Relaxed surfaces of AgGaS2 (Fd-3m)

Miller indices refer to the conventional cell with roughly a = 10.4 Å. A slab's termination, or an adsorbate's site, needn't be the most stable one. Unless it was free, the lattice is the bulk crystal's, which may come from another functional.

A (311) slab (16 Ag, 16 Ga and 32 S atoms), relaxed in r2SCAN with the first 24 atoms held:
64
Lattice="7.363 0 0 -3.6815 12.2102 0 0 0 26.9585" pbc="T T F"
Ga 0 3.33 11.215
Ga 3.682 3.33 11.215
Ag -1.841 9.435 11.215
Ga 1.841 9.435 11.215
S 1.841 4.909 11.849
S 5.522 4.824 12.031
S 0.142 11.057 12.091
S 3.539 11.057 12.091
Ag 1.841 0.555 12.785
Ga 5.522 0.555 12.785
Ag 0 6.66 12.785
Ag 3.682 6.66 12.785
S -0.142 2.263 13.479
S 3.824 2.263 13.479
S 1.841 8.497 13.54
S -1.841 8.411 13.722
Ag 1.841 3.885 14.355
Ga 5.522 3.885 14.355
Ga 0 9.99 14.355
Ga 3.682 9.99 14.355
S 1.841 11.57 14.988
S -0.142 5.507 15.231
S 3.824 5.507 15.231
S -1.841 11.484 15.17
S 0.415 1.779 6.956
S -2.106 7.858 7.121
S 1.577 7.403 7.412
S -0.407 10.976 7.501
Ag 5.625 2.566 7.842
Ag 5.33 5.606 8.021
Ga -0.205 8.839 8.001
Ga 3.418 8.553 8.243
Ag -2.605 11.84 8.162
Ga 1.594 2.911 8.413
S 3.666 3.881 8.701
Ag 4.532 0.123 9.041
S 0.095 4.633 9.066
S 2.826 10.525 9.053
Ga 1.494 6.373 9.622
S 0.023 8.121 10.337
S 3.379 7.546 10.412
S 1.761 1.851 10.512
S 5.452 1.705 10.654
Ga -1.833 7.045 15.554
Ag 1.839 7.091 15.684
Ag 3.848 0.996 15.9
S -0.432 8.61 16.631
S 5.909 2.951 16.814
Ag 6.738 0.568 16.914
S 3.534 9.224 16.977
S 2.395 2.57 17.114
Ga -1.838 10.369 17.226
Ga -0.325 4.811 17.607
Ag 3.554 6.886 17.862
Ag 1.684 10.523 17.951
Ga 4.117 3.535 18.319
Ag 0.839 7.606 18.401
S 1.465 5.354 18.844
S -0.475 11.192 18.819
Ga 2.259 1.133 18.94
S 5.225 5.444 18.922
S 0.265 0.119 19.232
Ag 5.674 1.281 19.806
S 3.625 2.385 20.283

A (210) slab (20 Ag, 20 Ga and 40 S atoms), relaxed in r2SCAN with the first 32 atoms held:
80
Lattice="10.4129 0 0 -5.2065 11.642 0 0 0 25.1475" pbc="T T F"
S 0.101 10.433 10.693
Ga 0 4.657 10.827
Ag 5.206 4.657 10.827
S 7.91 4.792 10.782
Ag -2.603 10.478 10.827
Ga 2.603 10.478 10.827
S 2.503 4.522 10.872
S 5.106 10.523 10.962
S 2.503 1.299 11.947
S -0.101 6.94 11.857
S 7.91 1.029 12.037
Ga 0 1.164 11.992
Ag 5.206 1.164 11.992
Ga -2.603 6.985 11.992
Ag 2.603 6.985 11.992
S 5.307 7.03 12.126
S 0.101 3.448 13.021
S 2.704 9.448 13.111
Ga 2.603 3.493 13.156
Ag 7.81 3.493 13.156
S -2.704 9.179 13.201
Ag 0 9.314 13.156
Ga 5.206 9.314 13.156
S 5.106 3.538 13.291
S 5.106 11.597 14.185
Ag 2.603 0 14.32
Ga 7.81 0 14.32
Ag 0 5.821 14.32
Ga 5.206 5.821 14.32
S 7.709 5.956 14.275
S 2.704 5.686 14.365
S 5.307 0.045 14.455
S 3.559 3.716 6.414
S 4.634 9.3 6.575
S 3.866 0.04 6.997
S 7.676 4.219 7.011
S 0.538 8.924 7.312
Ag -5.041 11.4 7.504
Ga 5.438 4.007 7.646
Ag -0.817 2.921 7.708
Ga 2.748 9.371 7.705
Ga 3.125 2.014 7.894
Ag -2.695 9.908 7.952
Ag 2.472 5.001 8.266
Ga 0.261 11.012 8.435
S 2.491 11.603 8.54
S 0.083 5.587 8.642
S 5.394 6.093 8.617
S 0.996 1.688 8.657
Ga 7.703 5.822 8.67
Ag 5.434 8.767 9.03
S 4.998 2.413 9.283
S -2.214 7.984 9.413
Ga 0.262 7.784 9.467
Ag 7.623 2.339 9.72
S 2.639 8.276 9.779
S 7.846 2.202 15.368
Ag 2.417 8.138 15.427
S 2.993 2.494 15.734
Ga 5.468 2.694 15.68
S -0.209 8.065 15.865
Ag 0.227 1.711 16.118
S 0.188 4.385 16.531
Ga 2.496 4.656 16.478
S 5.29 4.891 16.505
S 6.203 8.79 16.49
S 2.491 10.517 16.608
Ga 0.261 11.108 16.712
Ag 7.678 5.476 16.881
Ag 2.511 0.57 17.195
Ga -2.082 8.464 17.253
Ga 7.955 1.107 17.442
Ag 4.389 7.557 17.44
Ga 0.232 6.47 17.501
Ag 5.372 10.72 17.643
S 5.744 1.554 17.836
S 2.469 6.259 18.137
S -1.34 10.438 18.151
S 9.84 1.178 18.572
S -1.647 6.762 18.733

A (311) slab (16 Ag, 16 Ga and 32 S atoms), relaxed in r2SCAN with the first 28 atoms held:
64
Lattice="7.363 0 0 -3.6815 12.2102 0 0 0 28.5283" pbc="T T F"
Ag 1.841 3.885 11.909
Ga 5.522 3.885 11.909
Ga 0 9.99 11.909
Ga 3.682 9.99 11.909
S 1.841 11.57 12.543
S -1.841 11.484 12.725
S -0.142 5.507 12.785
S 3.824 5.507 12.785
Ag 0 1.11 13.479
Ag 3.682 1.11 13.479
Ga -1.841 7.215 13.479
Ag 1.841 7.215 13.479
S 5.522 2.946 14.234
S -0.142 8.923 14.173
S 3.824 8.923 14.173
S 1.841 2.861 14.416
Ga 0 4.44 15.049
Ga 3.682 4.44 15.049
Ga -1.841 10.545 15.049
Ag 1.841 10.545 15.049
S 5.522 6.019 15.682
S 1.841 5.934 15.864
S -3.539 12.167 15.925
S -0.142 12.167 15.925
Ga 1.841 1.665 16.619
Ag 5.522 1.665 16.619
Ag 0 7.77 16.619
Ag 3.682 7.77 16.619
Ag 1.081 0.181 7.323
S 1.655 2.521 7.521
S 5.198 1.868 7.648
S 3.134 10.662 7.645
S 3.652 5.36 8.214
Ga 3.557 3.172 8.723
Ga -0.264 2.62 8.759
Ga 1.898 12.074 8.95
Ag 4.407 9.496 9.308
Ag 5.356 6.456 9.64
S 0.032 10.945 9.598
Ag 2.5 6.723 9.801
Ag 1.883 0.188 10.055
S -0.405 4.425 10.084
S 7.007 1.041 10.424
S 3.747 2.551 10.985
S -1.753 8.418 11.183
S 1.923 8.523 11.262
S 0.18 3.251 17.316
S 3.586 3.506 17.383
S -1.933 9.69 17.423
Ga 1.679 5.005 18.046
Ga -0.064 11.27 18.04
S 1.447 9.306 18.082
Ag 5.081 5.678 18.181
Ga -3.264 11.47 18.404
S 2.113 0.718 18.865
Ag 5.559 2.893 19.02
S 5.556 0.176 19.166
Ag 4.541 8.144 19.348
S -0.156 5.782 19.403
S 2.956 6.272 19.646
Ga 1.058 7.631 19.812
Ga 2.049 10.349 20.348
S 4.234 10.325 20.529
S 0.643 9.074 21.468

A (111) slab (16 Ag, 16 Ga and 32 S atoms), relaxed in r2SCAN with the first 24 atoms held:
64
Lattice="7.363 0 0 0 12.7532 0 0 0 26.4238" pbc="T T F"
Ag 0 0 11.651
Ag 3.682 0 11.651
Ag 1.841 3.188 11.651
Ga 5.522 3.188 11.651
Ag 0 6.377 11.651
Ag 3.682 6.377 11.651
Ga 1.841 9.565 11.651
Ag 5.522 9.565 11.651
S 5.522 1.227 13.212
S 3.824 4.169 13.212
S 7.221 4.169 13.212
S 1.841 7.603 13.212
S 0.142 10.546 13.212
S 3.539 10.546 13.212
S 1.841 1.063 13.328
S 5.522 7.439 13.328
Ga 0 2.126 14.657
Ga 3.682 2.126 14.657
Ag 1.841 5.314 14.657
Ga 5.522 5.314 14.657
Ga 0 8.502 14.657
Ga 3.682 8.502 14.657
Ga 1.841 11.69 14.657
Ag 5.522 11.69 14.657
S 0.926 3.858 6.612
S 4.871 3.652 7.028
S 3.127 6.873 6.959
S 3.737 0.318 7.141
S 1.662 10.256 7.057
Ag 1.626 1.519 7.409
Ga 2.909 4.629 7.439
Ag 5.194 7.187 8.235
Ga 4.889 1.831 8.369
Ga 3.256 11.246 8.371
Ga 7.311 3.967 8.682
Ga 0.124 10.291 8.687
Ga 1.909 7.219 8.831
S 7.077 1.707 9.229
S 7.208 8.06 9.311
S 5.429 11.052 9.465
S 1.957 4.978 9.629
S 5.84 5 10.163
S 3.273 8.405 10.217
S 1.629 11.426 10.202
S 3.835 2.093 10.378
S 3.727 6.517 15.944
S 0.241 0.045 16.015
S 5.535 3.091 15.956
S 7.232 6.275 16.04
S 1.902 9.62 15.981
S 5.566 9.563 15.954
S 2.057 3.015 16.206
S 3.685 0.053 17.099
Ga 1.703 1.112 17.495
Ag 3.695 4.27 17.637
Ag 3.741 10.36 17.61
Ag 2.455 7.232 17.871
Ag 6.687 9.106 18.013
Ag 5.752 0.845 18.119
Ga 6.708 6.327 18.259
Ag 6.654 3.36 19.196
S 0.505 1.314 19.358
S 5.168 5.221 19.356
S 0.668 7.683 19.434

A (110) slab (12 Ag, 12 Ga and 24 S atoms), relaxed in r2SCAN with the first 16 atoms held:
48
Lattice="7.363 0 0 0 10.4129 0 0 0 23.7459" pbc="T T F"
S 5.522 0.101 10.882
S 1.841 10.312 10.882
Ag 1.841 2.603 11.024
Ga 5.522 2.603 11.024
Ga 1.841 7.81 11.024
Ag 5.522 7.81 11.024
S 5.522 5.106 11.166
S 1.841 5.307 11.166
Ag 0 0 12.864
Ag 3.682 0 12.864
S 3.824 2.704 12.864
S 7.221 2.704 12.864
Ga 0 5.206 12.864
Ga 3.682 5.206 12.864
S 0.142 7.709 12.864
S 3.539 7.709 12.864
S 5.522 3.82 6.112
S 1.841 6.592 6.112
Ag 0 5.206 6.602
Ag 3.682 5.206 6.602
S 5.522 0.027 7.46
S 1.841 10.386 7.46
Ga 5.522 2.277 7.714
Ga 1.841 8.136 7.714
Ag 1.841 4.348 8.7
Ag 5.522 6.064 8.7
Ga 0 0 9.094
Ga 3.682 0 9.094
S 3.779 2.525 9.194
S 7.266 2.525 9.194
S 0.097 7.888 9.194
S 3.584 7.888 9.194
S 5.522 0.035 14.671
S 5.522 5.012 14.659
S 1.841 5.401 14.659
S 1.841 10.378 14.671
Ga 5.522 2.487 14.771
Ga 1.841 7.926 14.771
Ag 1.841 3.189 15.937
Ag 5.522 7.224 15.937
Ga 0 0 16.108
Ga 3.682 0 16.108
Ag 0 5.206 16.499
Ag 3.682 5.206 16.499
S 3.925 2.198 16.686
S 7.119 2.198 16.686
S 0.244 8.215 16.686
S 3.438 8.215 16.686
